Relaxed crystal structures

Zr8O2N3 (C2/m), relaxed in r2SCAN:
{"group": "C2/m", "cell": {"a": 10.488, "b": 6.536, "c": 5.626, "beta": 90.71}, "sites": [["Zr", "4i", 0.1213, 0, 0.6718], ["Zr", "4i", 0.3789, 0, 0.3338], ["Zr", "8j", 0.1243, 0.2444, 0.1686], ["O", "4i", 0.2587, 0, 0.9947], ["N", "2a", 0, 0, 0], ["N", "4h", 0, 0.2474, 0.5]]}

Zr8O2N3 (R-3m), relaxed in r2SCAN:
{"group": "R-3m", "cell": {"a": 6.517, "c": 15.755}, "sites": [["Zr", "6c", 0, 0, 0.2457], ["Zr", "18h", 0.5014, 0.4986, 0.2476], ["O", "3a", 0, 0, 0], ["O", "3b", 0, 0, 0.5], ["N", "9d", 0.5, 0, 0.5]]}

Hf6ON (R-3), relaxed in r2SCAN:
{"group": "R-3", "cell": {"a": 5.56, "c": 15.46}, "sites": [["Hf", "18f", 0.0039, 0.344, 0.2496], ["O", "3a", 0, 0, 0], ["N", "3b", 0, 0, 0.5]]}

TaON (P21/c), relaxed in r2SCANh:
{"group": "P2_1/c", "cell": {"a": 4.964, "b": 5.025, "c": 5.173, "beta": 99.63}, "sites": [["Ta", "4e", 0.2072, 0.0451, 0.2841], ["O", "4e", 0.4377, 0.1741, 0.6529], ["N", "4e", 0.055, 0.744, 0.5211]]}
